Relaxed structures from a DFT study of the C54 TiSi2(001) / 3 atomic planes of Ta-terminated rock-salt TaN(111) / bcc Mo(110) junction

They can include metastable forms and reference structures, such as a clean host or a free molecule. Learned potentials proposed many of the starting structures, and made any amorphous part.

The stack (80 Mo, 14 N, 60 Si, 28 Ta and 30 Ti atoms), relaxed in r2SCAN under constraints:
212
Lattice="8.2056 0 0 0.3032 13.9836 0 0 0 38" pbc="T T F"
Si 3.461 1.137 6.501
Si 0.692 1.194 6.501
Ti 6.18 1.165 6.5
Ti 2.127 3.496 6.5
Si 4.846 3.524 6.501
Si 7.614 3.467 6.501
Si 3.562 5.798 6.501
Ti 6.281 5.827 6.5
Si 0.793 5.855 6.501
Si 7.715 8.129 6.501
Ti 2.228 8.157 6.5
Si 4.947 8.186 6.501
Si 0.894 10.516 6.501
Si 3.663 10.459 6.501
Ti 6.382 10.488 6.5
Ti 2.329 12.818 6.5
Si 5.048 12.847 6.501
Si 7.817 12.79 6.501
Ti 0 0 8.638
Si 2.718 0.029 8.636
Si 1.435 2.302 8.636
Ti 4.153 2.331 8.638
Si 6.872 2.359 8.636
Si 5.588 4.633 8.636
Ti 0.101 4.661 8.638
Si 2.819 4.69 8.636
Si 1.536 6.963 8.636
Ti 4.254 6.992 8.638
Si 6.973 7.02 8.636
Ti 0.202 9.322 8.638
Si 5.689 9.294 8.636
Si 2.921 9.351 8.636
Si 1.637 11.625 8.636
Ti 4.355 11.653 8.638
Si 7.074 11.681 8.636
Si 5.79 13.955 8.636
Ti 4.099 -0.001 10.78
Si 6.812 0.019 10.806
Ti 0.057 2.333 10.753
Si 5.533 2.259 10.761
Si 2.765 2.376 10.806
Si 1.521 4.662 10.783
Ti 4.207 4.651 10.785
Si 6.924 4.7 10.762
Si 2.862 7.016 10.817
Si 5.646 6.963 10.813
Ti 8.353 6.991 10.787
Si 1.579 9.25 10.774
Ti 4.308 9.322 10.767
Si 7.014 9.362 10.816
Ti 0.253 11.642 10.789
Si 5.771 11.642 10.788
Si 2.97 11.686 10.769
Si 1.693 13.949 10.801
Si 0.816 3.524 12.829
Ti 6.188 3.484 12.836
Si 7.624 1.148 12.871
Si 4.78 1.189 12.945
Si 7.627 5.786 12.917
Si 4.861 5.87 12.934
Si 3.649 8.143 12.906
Ti 2.24 10.472 12.858
Si 5.056 10.519 12.857
Si 3.697 12.772 12.905
Si 0.923 12.853 12.934
Ti 2.104 1.156 12.964
Si 3.55 3.463 12.976
Ti 2.166 5.839 13.031
Si 0.813 8.179 12.968
Ti 6.34 8.153 12.998
Si 7.801 10.447 12.979
Ti 6.431 12.828 13.019
Si 7.628 3.489 14.745
Si 3.669 10.469 14.79
Ti 6.359 1.095 14.986
Ti 6.195 5.753 15.041
Ti 2.357 8.091 15.045
Ti 2.281 12.734 15.024
Si 4.994 3.315 15.115
Ti 2.106 3.639 15.062
Si 1.002 10.316 15.118
Ti 6.373 10.625 15.089
Si 3.421 1.157 15.246
Si 0.858 1.366 15.173
Si 5.094 8.367 15.243
Si 7.869 12.757 15.243
Si 0.551 5.803 15.264
Si 3.571 5.791 15.264
Si 7.654 8.181 15.305
Si 4.861 12.819 15.255
Ta 7.707 3.465 17.213
Ta 8.199 0.359 17.312
Ta 4.692 4.523 17.343
Ta 3.76 10.415 17.275
Ta 5.248 1.556 17.351
Ta 2.362 2.39 17.448
Ta 1.877 5.482 17.445
Ta 4.166 7.374 17.38
Ta 0.784 11.501 17.37
Ta 6.206 12.453 17.441
Ta 3.304 13.464 17.44
Ta 7.187 6.485 17.46
Ta 1.232 8.562 17.45
Ta 6.57 9.392 17.529
N 6.487 0.19 18.639
N 0.604 2.104 18.596
N 5.963 3.104 18.59
N 3.631 1.094 18.722
N 2.975 4.048 18.678
N 8.259 5.033 18.671
N 5.374 6.075 18.719
N 2.387 7.15 18.735
N 4.826 9.14 18.745
N 2.029 10.179 18.669
N 7.304 11.117 18.728
N 4.426 12.097 18.653
N 1.572 13.12 18.667
N 7.731 8.118 18.864
Ta 1.9 0.818 19.984
Ta 7.166 1.779 19.958
Ta 4.195 2.751 19.974
Ta 1.216 3.704 19.99
Ta 6.486 4.668 19.974
Ta 3.534 5.667 20.003
Ta 0.606 6.666 19.996
Ta 5.925 7.68 20.003
Ta 3.099 8.722 19.958
Ta 0.278 9.781 19.987
Ta 5.597 10.812 20.018
Ta 2.774 11.792 19.985
Ta 8.106 12.843 20.018
Ta 5.16 13.816 19.991
Mo 0.492 1.386 22.247
Mo 5.691 2.268 22.234
Mo 2.684 3.162 22.24
Mo 7.881 4.047 22.247
Mo 3.514 0.511 22.274
Mo 4.864 4.929 22.255
Mo 1.838 5.797 22.291
Mo 6.995 6.66 22.321
Mo 3.931 7.545 22.327
Mo 0.853 8.398 22.332
Mo 5.95 9.284 22.327
Mo 2.815 10.167 22.333
Mo 1.71 12.767 22.339
Mo 6.857 13.623 22.303
Mo 7.899 11.04 22.358
Mo 4.786 11.913 22.37
Mo 5.135 0.125 24.502
Mo 2.081 0.994 24.485
Mo 7.242 1.857 24.468
Mo 4.199 2.726 24.462
Mo 1.157 3.589 24.468
Mo 6.319 4.455 24.476
Mo 3.276 5.328 24.483
Mo 0.22 6.198 24.499
Mo 5.364 7.079 24.506
Mo 2.301 7.957 24.52
Mo 7.438 8.837 24.533
Mo 4.365 9.719 24.541
Mo 1.296 10.592 24.538
Mo 6.425 11.474 24.537
Mo 3.35 12.356 24.527
Mo 0.288 13.236 24.512
Mo 3.629 0.557 26.7
Mo 0.575 1.427 26.697
Mo 5.73 2.298 26.697
Mo 2.679 3.168 26.695
Mo 7.833 4.035 26.695
Mo 4.781 4.906 26.697
Mo 1.725 5.778 26.702
Mo 6.873 6.651 26.707
Mo 3.813 7.525 26.71
Mo 0.75 8.401 26.713
Mo 5.894 9.279 26.714
Mo 2.828 10.158 26.718
Mo 7.968 11.037 26.718
Mo 4.902 11.917 26.718
Mo 1.84 12.792 26.713
Mo 6.987 13.667 26.706
Mo 5.178 0.11 28.919
Mo 2.12 0.984 28.919
Mo 7.267 1.858 28.919
Mo 4.209 2.732 28.919
Mo 1.151 3.606 28.919
Mo 6.299 4.48 28.919
Mo 3.24 5.354 28.919
Mo 0.182 6.228 28.919
Mo 5.33 7.102 28.919
Mo 2.272 7.976 28.919
Mo 7.419 8.85 28.919
Mo 4.361 9.724 28.919
Mo 1.303 10.598 28.919
Mo 6.45 11.472 28.919
Mo 3.392 12.346 28.919
Mo 0.334 13.22 28.919
Mo 3.649 0.547 31.125
Mo 0.591 1.421 31.125
Mo 5.738 2.295 31.125
Mo 2.68 3.169 31.125
Mo 7.828 4.043 31.125
Mo 4.769 4.917 31.125
Mo 1.711 5.791 31.125
Mo 6.859 6.665 31.125
Mo 3.801 7.539 31.125
Mo 0.742 8.413 31.125
Mo 5.89 9.287 31.125
Mo 2.832 10.161 31.125
Mo 7.979 11.035 31.125
Mo 4.921 11.909 31.125
Mo 1.863 12.783 31.125
Mo 7.01 13.657 31.125

The stack (80 Mo, 14 N, 60 Si, 28 Ta and 30 Ti atoms), relaxed in r2SCAN under constraints:
212
Lattice="8.2056 0 0 0.3032 13.9836 0 0 0 38" pbc="T T F"
Si 3.461 1.137 6.501
Si 0.692 1.194 6.501
Ti 6.18 1.165 6.5
Ti 2.127 3.496 6.5
Si 4.846 3.524 6.501
Si 7.614 3.467 6.501
Si 3.562 5.798 6.501
Ti 6.281 5.827 6.5
Si 0.793 5.855 6.501
Si 7.715 8.129 6.501
Ti 2.228 8.157 6.5
Si 4.947 8.186 6.501
Si 0.894 10.516 6.501
Si 3.663 10.459 6.501
Ti 6.382 10.488 6.5
Ti 2.329 12.818 6.5
Si 5.048 12.847 6.501
Si 7.817 12.79 6.501
Ti 0 0 8.638
Si 2.718 0.029 8.636
Si 1.435 2.302 8.636
Ti 4.153 2.331 8.638
Si 6.872 2.359 8.636
Si 5.588 4.633 8.636
Ti 0.101 4.661 8.638
Si 2.819 4.69 8.636
Si 1.536 6.963 8.636
Ti 4.254 6.992 8.638
Si 6.973 7.02 8.636
Ti 0.202 9.322 8.638
Si 5.689 9.294 8.636
Si 2.921 9.351 8.636
Si 1.637 11.625 8.636
Ti 4.355 11.653 8.638
Si 7.074 11.681 8.636
Si 5.79 13.955 8.636
Si 6.828 0.068 10.773
Ti 0.055 2.327 10.782
Si 5.543 2.303 10.804
Si 2.764 2.358 10.8
Si 1.482 4.622 10.759
Ti 4.203 4.677 10.783
Si 6.89 4.662 10.771
Si 5.647 6.951 10.817
Ti 8.356 6.992 10.754
Si 2.88 7.071 10.764
Si 1.596 9.305 10.81
Ti 4.311 9.322 10.786
Si 7.018 9.354 10.809
Si 5.737 11.611 10.777
Si 2.937 11.657 10.788
Ti 8.456 11.665 10.799
Si 1.694 13.937 10.819
Ti 4.401 13.977 10.763
Ti 2.224 5.837 12.826
Si 7.596 5.789 12.821
Si 4.755 1.176 12.883
Si 0.779 3.531 12.905
Si 3.549 3.45 12.912
Si 0.799 8.174 12.875
Si 7.787 10.445 12.947
Si 5.013 10.526 12.929
Si 3.655 12.775 12.857
Ti 6.467 12.83 12.86
Si 7.596 1.144 12.963
Ti 2.066 1.163 12.978
Ti 6.249 3.48 13
Si 4.86 5.866 12.981
Si 3.635 8.138 12.967
Ti 6.314 8.158 12.985
Ti 2.284 10.475 13.028
Si 0.908 12.858 13.005
Si 0.778 5.829 14.729
Si 5.029 12.813 14.791
Ti 6.054 1.231 15.015
Ti 2.229 3.564 15.009
Ti 2.073 8.244 15.024
Ti 6.305 5.662 15.059
Si 3.341 5.989 15.142
Ti 6.452 10.547 15.062
Ti 2.34 12.676 15.114
Si 3.325 0.953 15.2
Si 4.838 3.529 15.201
Si 7.883 3.518 15.217
Si 7.561 7.915 15.215
Si 7.628 12.961 15.163
Si 0.795 1.153 15.293
Si 5.012 8.164 15.289
Si 0.865 10.547 15.263
Si 3.874 10.526 15.271
Ta 0.807 5.818 17.203
Ta 4.319 1.876 17.319
Ta 3.749 4.758 17.307
Ta 0.297 8.877 17.342
Ta 5.042 12.829 17.286
Ta 7.206 0.691 17.367
Ta 1.287 2.832 17.43
Ta 6.629 3.852 17.4
Ta 3.212 7.685 17.361
Ta 7.937 11.767 17.39
Ta 6.162 6.896 17.458
Ta 5.423 9.845 17.474
Ta 2.589 10.858 17.467
Ta 2.224 13.904 17.546
N 1.998 4.499 18.607
N 7.333 5.466 18.633
N 1.421 7.399 18.625
N 5.463 0.501 18.653
N 2.64 1.587 18.679
N 7.819 2.465 18.651
N 4.959 3.459 18.679
N 4.363 6.405 18.651
N 6.705 8.498 18.694
N 3.706 9.402 18.718
N 6.139 11.509 18.743
N 0.436 13.493 18.724
N 0.833 10.444 18.784
N 3.339 12.515 18.762
Ta 3.795 0.183 19.98
Ta 0.919 1.224 20.01
Ta 6.241 2.207 19.999
Ta 3.283 3.202 19.969
Ta 0.33 4.18 19.973
Ta 5.572 5.136 19.967
Ta 2.622 6.082 19.978
Ta 7.872 7.065 19.963
Ta 4.9 8.038 20
Ta 1.98 9.012 19.966
Ta 7.26 10.042 19.983
Ta 4.355 11.054 19.995
Ta 1.514 12.095 19.971
Ta 6.913 13.124 19.982
Mo 7.107 4.715 22.239
Mo 4.099 5.608 22.234
Mo 1.092 6.493 22.226
Mo 6.289 7.379 22.241
Mo 2.873 1.244 22.348
Mo 8 2.103 22.322
Mo 4.948 2.964 22.282
Mo 1.912 3.836 22.253
Mo 3.27 8.26 22.263
Mo 0.239 9.121 22.286
Mo 5.4 10.001 22.312
Mo 2.325 10.855 22.317
Mo 7.439 11.739 22.323
Mo 4.327 12.616 22.327
Mo 1.188 13.493 22.328
Mo 5.965 0.379 22.356
Mo 4.507 0.82 24.525
Mo 1.438 1.698 24.513
Mo 6.58 2.578 24.505
Mo 3.526 3.449 24.484
Mo 0.476 4.317 24.468
Mo 5.638 5.182 24.459
Mo 2.596 6.048 24.457
Mo 7.76 6.914 24.461
Mo 4.717 7.783 24.469
Mo 1.666 8.651 24.483
Mo 6.816 9.527 24.489
Mo 3.754 10.407 24.5
Mo 0.693 11.284 24.512
Mo 5.824 12.165 24.531
Mo 2.752 13.042 24.536
Mo 7.885 13.922 24.533
Mo 6.051 0.382 26.712
Mo 2.987 1.26 26.709
Mo 8.132 2.135 26.702
Mo 5.074 3.008 26.696
Mo 2.019 3.882 26.691
Mo 7.172 4.753 26.689
Mo 4.12 5.622 26.687
Mo 1.071 6.49 26.688
Mo 6.225 7.362 26.687
Mo 3.172 8.233 26.69
Mo 8.322 9.104 26.695
Mo 5.263 9.976 26.701
Mo 2.202 10.851 26.705
Mo 7.348 11.727 26.705
Mo 4.282 12.608 26.708
Mo 1.214 13.487 26.709
Mo 4.534 0.81 28.911
Mo 1.476 1.684 28.911
Mo 6.623 2.558 28.911
Mo 3.565 3.432 28.911
Mo 0.507 4.306 28.911
Mo 5.654 5.18 28.911
Mo 2.596 6.054 28.911
Mo 7.744 6.928 28.911
Mo 4.686 7.802 28.911
Mo 1.627 8.676 28.911
Mo 6.775 9.55 28.911
Mo 3.717 10.424 28.911
Mo 0.659 11.298 28.911
Mo 5.806 12.172 28.911
Mo 2.748 13.046 28.911
Mo 7.895 13.92 28.911
Mo 6.063 0.373 31.117
Mo 3.005 1.247 31.117
Mo 8.152 2.121 31.117
Mo 5.094 2.995 31.117
Mo 2.036 3.869 31.117
Mo 7.184 4.743 31.117
Mo 4.125 5.617 31.117
Mo 1.067 6.491 31.117
Mo 6.215 7.365 31.117
Mo 3.157 8.239 31.117
Mo 8.304 9.113 31.117
Mo 5.246 9.987 31.117
Mo 2.188 10.861 31.117
Mo 7.335 11.735 31.117
Mo 4.277 12.609 31.117
Mo 1.219 13.483 31.117

The stack (80 Mo, 14 N, 60 Si, 28 Ta and 30 Ti atoms), relaxed in r2SCAN under constraints:
212
Lattice="8.2056 0 0 0.3032 13.9836 0 0 0 38" pbc="T T F"
Si 3.461 1.137 6.501
Si 0.692 1.194 6.501
Ti 6.18 1.165 6.5
Ti 2.127 3.496 6.5
Si 4.846 3.524 6.501
Si 7.614 3.467 6.501
Si 3.562 5.798 6.501
Ti 6.281 5.827 6.5
Si 0.793 5.855 6.501
Si 7.715 8.129 6.501
Ti 2.228 8.157 6.5
Si 4.947 8.186 6.501
Si 0.894 10.516 6.501
Si 3.663 10.459 6.501
Ti 6.382 10.488 6.5
Ti 2.329 12.818 6.5
Si 5.048 12.847 6.501
Si 7.817 12.79 6.501
Ti 0 0 8.638
Si 2.718 0.029 8.636
Si 1.435 2.302 8.636
Ti 4.153 2.331 8.638
Si 6.872 2.359 8.636
Si 5.588 4.633 8.636
Ti 0.101 4.661 8.638
Si 2.819 4.69 8.636
Si 1.536 6.963 8.636
Ti 4.254 6.992 8.638
Si 6.973 7.02 8.636
Ti 0.202 9.322 8.638
Si 5.689 9.294 8.636
Si 2.921 9.351 8.636
Si 1.637 11.625 8.636
Ti 4.355 11.653 8.638
Si 7.074 11.681 8.636
Si 5.79 13.955 8.636
Ti 4.102 0 10.754
Si 6.831 0.079 10.763
Ti 0.056 2.33 10.786
Si 5.547 2.313 10.81
Si 2.764 2.363 10.808
Si 1.483 4.62 10.777
Ti 4.202 4.673 10.799
Si 6.889 4.664 10.789
Si 5.646 6.945 10.817
Ti 8.353 6.985 10.764
Si 2.877 7.06 10.774
Si 1.592 9.294 10.805
Ti 4.309 9.318 10.782
Si 7.018 9.349 10.8
Si 5.736 11.614 10.759
Si 2.939 11.653 10.772
Ti 8.458 11.669 10.783
Si 1.696 13.942 10.816
Si 3.643 12.784 12.821
Ti 6.479 12.829 12.826
Si 4.749 1.183 12.876
Si 0.758 3.534 12.929
Si 3.533 3.454 12.947
Ti 2.213 5.839 12.861
Si 7.606 5.784 12.859
Si 0.804 8.168 12.885
Si 7.804 10.443 12.911
Si 5.034 10.522 12.905
Si 7.586 1.148 12.968
Ti 2.059 1.168 12.982
Ti 6.235 3.483 13.028
Si 4.86 5.868 13.003
Si 3.645 8.138 12.966
Ti 6.321 8.156 12.977
Ti 2.298 10.472 13.003
Si 0.909 12.859 12.98
Si 5.033 12.823 14.727
Si 0.776 5.824 14.793
Ti 6.024 1.25 15.022
Ti 2.102 8.219 15.017
Ti 6.483 10.555 15.009
Ti 2.196 3.556 15.061
Ti 6.29 5.684 15.114
Ti 2.352 12.652 15.059
Si 7.6 12.979 15.141
Si 3.304 0.927 15.208
Si 3.387 5.969 15.159
Si 7.576 7.951 15.196
Si 0.884 10.516 15.203
Si 3.938 10.518 15.223
Si 0.755 1.168 15.286
Si 7.829 3.541 15.273
Si 4.813 3.553 15.261
Si 5.045 8.139 15.293
Ta 5.059 12.799 17.201
Ta 4.246 1.879 17.338
Ta 0.778 5.831 17.288
Ta 0.363 8.863 17.322
Ta 7.999 11.744 17.308
Ta 7.159 0.688 17.359
Ta 3.676 4.773 17.389
Ta 3.246 7.68 17.373
Ta 5.535 9.817 17.428
Ta 2.672 10.837 17.4
Ta 1.164 2.849 17.471
Ta 6.535 3.861 17.464
Ta 6.165 6.909 17.546
Ta 2.208 13.883 17.457
N 5.371 0.401 18.62
N 6.252 11.487 18.607
N 3.382 12.454 18.631
N 0.412 13.392 18.648
N 2.45 1.501 18.689
N 7.655 2.405 18.713
N 1.872 4.505 18.741
N 4.376 6.494 18.731
N 1.501 7.489 18.658
N 6.887 8.577 18.681
N 3.863 9.456 18.654
N 1.005 10.448 18.681
N 4.778 3.444 18.778
N 7.276 5.513 18.765
Ta 3.622 0.073 19.962
Ta 0.648 1.044 19.998
Ta 5.93 2.013 19.965
Ta 2.999 3.042 19.984
Ta 0.087 4.049 20.001
Ta 5.445 5.09 19.972
Ta 2.637 6.119 19.978
Ta 8.032 7.162 19.977
Ta 5.163 8.207 20.009
Ta 2.286 9.195 20.001
Ta 7.539 10.191 19.971
Ta 4.588 11.173 19.974
Ta 1.625 12.13 19.966
Ta 6.882 13.075 19.977
Mo 2.05 0.403 22.239
Mo 3.169 11.722 22.242
Mo 8.368 12.614 22.236
Mo 5.36 13.499 22.227
Mo 7.238 1.286 22.26
Mo 4.209 2.149 22.283
Mo 1.166 3.028 22.311
Mo 6.301 3.884 22.319
Mo 3.213 4.766 22.324
Mo 8.313 5.642 22.329
Mo 5.178 6.516 22.326
Mo 4.074 9.115 22.33
Mo 1.017 9.976 22.291
Mo 6.184 10.844 22.259
Mo 2.05 7.389 22.354
Mo 7.156 8.254 22.351
Mo 0.482 0.81 24.469
Mo 5.639 1.677 24.483
Mo 2.584 2.552 24.49
Mo 7.729 3.431 24.501
Mo 4.668 4.308 24.513
Mo 1.595 5.19 24.53
Mo 6.73 6.068 24.537
Mo 3.656 6.947 24.535
Mo 0.583 7.829 24.527
Mo 5.718 8.707 24.516
Mo 2.652 9.587 24.508
Mo 7.803 10.459 24.488
Mo 4.752 11.329 24.471
Mo 1.707 12.194 24.462
Mo 6.87 13.06 24.458
Mo 3.828 13.925 24.461
Mo 1.991 0.387 26.689
Mo 7.144 1.258 26.691
Mo 4.09 2.129 26.695
Mo 1.031 3.001 26.702
Mo 6.176 3.876 26.706
Mo 3.116 4.751 26.706
Mo 8.256 5.631 26.709
Mo 5.189 6.511 26.71
Mo 2.124 7.39 26.712
Mo 7.265 8.268 26.71
Mo 4.204 9.144 26.704
Mo 1.145 10.017 26.698
Mo 6.295 10.891 26.692
Mo 3.242 11.762 26.69
Mo 8.396 12.631 26.688
Mo 5.346 13.499 26.689
Mo 0.454 0.829 28.912
Mo 5.601 1.703 28.912
Mo 2.543 2.577 28.912
Mo 7.691 3.451 28.912
Mo 4.632 4.325 28.912
Mo 1.574 5.198 28.912
Mo 6.722 6.072 28.912
Mo 3.664 6.946 28.912
Mo 0.605 7.82 28.912
Mo 5.753 8.694 28.912
Mo 2.695 9.568 28.912
Mo 7.842 10.442 28.912
Mo 4.784 11.316 28.912
Mo 1.726 12.19 28.912
Mo 6.873 13.064 28.912
Mo 3.815 13.938 28.912
Mo 1.983 0.392 31.118
Mo 7.13 1.266 31.118
Mo 4.072 2.14 31.118
Mo 1.014 3.014 31.118
Mo 6.161 3.888 31.118
Mo 3.103 4.761 31.118
Mo 8.251 5.635 31.118
Mo 5.193 6.509 31.118
Mo 2.134 7.383 31.118
Mo 7.282 8.257 31.118
Mo 4.224 9.131 31.118
Mo 1.166 10.005 31.118
Mo 6.313 10.879 31.118
Mo 3.255 11.753 31.118
Mo 8.402 12.627 31.118
Mo 5.344 13.501 31.118

One of the parted halves (60 Si and 30 Ti atoms), relaxed in r2SCAN with the first 36 atoms held:
90
Lattice="8.2056 0 0 0.3032 13.9836 0 0 0 38" pbc="T T F"
Si 3.461 1.137 6.501
Si 0.692 1.194 6.501
Ti 6.18 1.165 6.5
Ti 2.127 3.496 6.5
Si 4.846 3.524 6.501
Si 7.614 3.467 6.501
Si 3.562 5.798 6.501
Ti 6.281 5.827 6.5
Si 0.793 5.855 6.501
Si 7.715 8.129 6.501
Ti 2.228 8.157 6.5
Si 4.947 8.186 6.501
Si 0.894 10.516 6.501
Si 3.663 10.459 6.501
Ti 6.382 10.488 6.5
Ti 2.329 12.818 6.5
Si 5.048 12.847 6.501
Si 7.817 12.79 6.501
Ti 0 0 8.638
Si 2.718 0.029 8.636
Si 1.435 2.302 8.636
Ti 4.153 2.331 8.638
Si 6.872 2.359 8.636
Si 5.588 4.633 8.636
Ti 0.101 4.661 8.638
Si 2.819 4.69 8.636
Si 1.536 6.963 8.636
Ti 4.254 6.992 8.638
Si 6.973 7.02 8.636
Ti 0.202 9.322 8.638
Si 5.689 9.294 8.636
Si 2.921 9.351 8.636
Si 1.637 11.625 8.636
Ti 4.355 11.653 8.638
Si 7.074 11.681 8.636
Si 5.79 13.955 8.636
Ti 4.103 0 10.779
Si 6.813 0.035 10.783
Ti 0.051 2.33 10.778
Si 5.547 2.296 10.784
Si 2.76 2.364 10.78
Si 1.495 4.628 10.781
Ti 4.204 4.661 10.778
Si 6.913 4.693 10.783
Ti 0.151 6.992 10.779
Si 2.861 7.027 10.782
Si 5.647 6.957 10.781
Si 1.596 9.287 10.783
Ti 4.305 9.322 10.778
Si 7.015 9.356 10.781
Si 5.749 11.62 10.782
Ti 0.253 11.652 10.779
Si 2.962 11.687 10.783
Si 1.696 13.948 10.781
Si 7.573 1.133 12.922
Ti 2.078 1.163 12.935
Si 4.788 1.197 12.923
Si 0.74 3.529 12.918
Si 3.514 3.462 12.917
Ti 6.231 3.494 12.943
Ti 2.177 5.828 12.94
Si 7.671 5.793 12.92
Si 4.892 5.858 12.918
Si 3.62 8.124 12.92
Si 0.836 8.19 12.921
Ti 6.331 8.156 12.936
Ti 2.279 10.486 12.941
Si 4.994 10.521 12.918
Si 7.77 10.455 12.918
Si 3.719 12.784 12.921
Ti 6.432 12.82 12.94
Si 0.94 12.851 12.919
Si 3.495 1.137 15.071
Si 0.661 1.192 15.068
Ti 6.182 1.168 15.068
Ti 2.128 3.5 15.07
Si 4.786 3.52 15.061
Si 7.675 3.467 15.062
Si 3.612 5.802 15.062
Ti 6.279 5.823 15.067
Si 0.743 5.858 15.066
Si 7.754 8.13 15.069
Ti 2.23 8.159 15.067
Si 4.91 8.184 15.067
Si 0.84 10.513 15.063
Si 3.718 10.46 15.062
Ti 6.381 10.489 15.071
Ti 2.327 12.815 15.071
Si 7.862 12.792 15.065
Si 5.001 12.85 15.068

One of the parted halves (80 Mo, 14 N and 28 Ta atoms), relaxed in r2SCAN with the first 32 atoms held:
122
Lattice="8.2056 0 0 0.3032 13.9836 0 0 0 38" pbc="T T F"
Mo 4.534 0.81 28.911
Mo 1.476 1.684 28.911
Mo 6.623 2.558 28.911
Mo 3.565 3.432 28.911
Mo 0.507 4.306 28.911
Mo 5.654 5.18 28.911
Mo 2.596 6.054 28.911
Mo 7.744 6.928 28.911
Mo 4.686 7.802 28.911
Mo 1.627 8.676 28.911
Mo 6.775 9.55 28.911
Mo 3.717 10.424 28.911
Mo 0.659 11.298 28.911
Mo 5.806 12.172 28.911
Mo 2.748 13.046 28.911
Mo 7.895 13.92 28.911
Mo 6.063 0.373 31.117
Mo 3.005 1.247 31.117
Mo 8.152 2.121 31.117
Mo 5.094 2.995 31.117
Mo 2.036 3.869 31.117
Mo 7.184 4.743 31.117
Mo 4.125 5.617 31.117
Mo 1.067 6.491 31.117
Mo 6.215 7.365 31.117
Mo 3.157 8.239 31.117
Mo 8.304 9.113 31.117
Mo 5.246 9.987 31.117
Mo 2.188 10.861 31.117
Mo 7.335 11.735 31.117
Mo 4.277 12.609 31.117
Mo 1.219 13.483 31.117
Ta 0.809 5.839 17.445
Ta 6.084 6.849 17.439
Ta 3.153 7.855 17.441
Ta 0.227 8.857 17.45
Ta 7.13 0.801 17.491
Ta 4.24 1.797 17.486
Ta 1.344 2.8 17.482
Ta 6.646 3.811 17.469
Ta 3.734 4.826 17.456
Ta 5.513 9.854 17.466
Ta 2.599 10.844 17.485
Ta 7.897 11.827 17.5
Ta 5 12.81 17.506
Ta 2.114 13.796 17.5
N 7.262 5.468 18.647
N 5.408 0.526 18.738
N 2.533 1.503 18.712
N 7.837 2.485 18.688
N 4.924 3.476 18.669
N 1.994 4.473 18.653
N 4.323 6.46 18.652
N 1.385 7.454 18.666
N 6.653 8.449 18.687
N 3.722 9.445 18.711
N 0.803 10.446 18.736
N 6.109 11.465 18.762
N 3.228 12.494 18.774
N 0.364 13.513 18.762
Ta 5.533 5.135 19.945
Ta 2.577 6.106 19.942
Ta 7.827 7.081 19.941
Ta 4.875 8.063 19.945
Ta 3.675 0.142 19.999
Ta 0.828 1.171 19.997
Ta 6.148 2.186 19.991
Ta 3.223 3.182 19.971
Ta 0.278 4.163 19.953
Ta 1.935 9.051 19.953
Ta 7.216 10.05 19.963
Ta 4.315 11.059 19.962
Ta 1.442 12.072 19.96
Ta 6.805 13.093 19.982
Mo 4.07 5.602 22.24
Mo 1.06 6.482 22.237
Mo 6.255 7.361 22.243
Mo 6.01 0.404 22.349
Mo 8.011 2.135 22.34
Mo 4.945 2.991 22.302
Mo 1.902 3.854 22.269
Mo 7.083 4.725 22.25
Mo 3.241 8.234 22.256
Mo 0.22 9.103 22.273
Mo 5.391 9.975 22.287
Mo 2.342 10.853 22.299
Mo 7.48 11.732 22.311
Mo 4.384 12.615 22.32
Mo 1.252 13.504 22.326
Mo 2.894 1.275 22.36
Mo 4.519 0.821 24.528
Mo 1.445 1.705 24.522
Mo 6.584 2.585 24.513
Mo 3.523 3.458 24.502
Mo 0.469 4.324 24.488
Mo 5.626 5.186 24.475
Mo 2.583 6.048 24.468
Mo 7.749 6.914 24.467
Mo 4.71 7.782 24.471
Mo 1.666 8.653 24.477
Mo 6.821 9.527 24.484
Mo 3.763 10.402 24.491
Mo 0.7 11.28 24.499
Mo 5.836 12.16 24.512
Mo 2.763 13.043 24.522
Mo 7.896 13.923 24.528
Mo 6.057 0.376 26.709
Mo 2.991 1.254 26.709
Mo 8.134 2.131 26.707
Mo 5.075 3.006 26.701
Mo 2.019 3.88 26.697
Mo 7.171 4.753 26.694
Mo 4.119 5.625 26.691
Mo 1.068 6.495 26.689
Mo 6.222 7.364 26.688
Mo 3.169 8.234 26.688
Mo 8.32 9.105 26.69
Mo 5.264 9.977 26.694
Mo 2.206 10.851 26.698
Mo 7.351 11.726 26.701
Mo 4.287 12.602 26.704
Mo 1.221 13.48 26.706
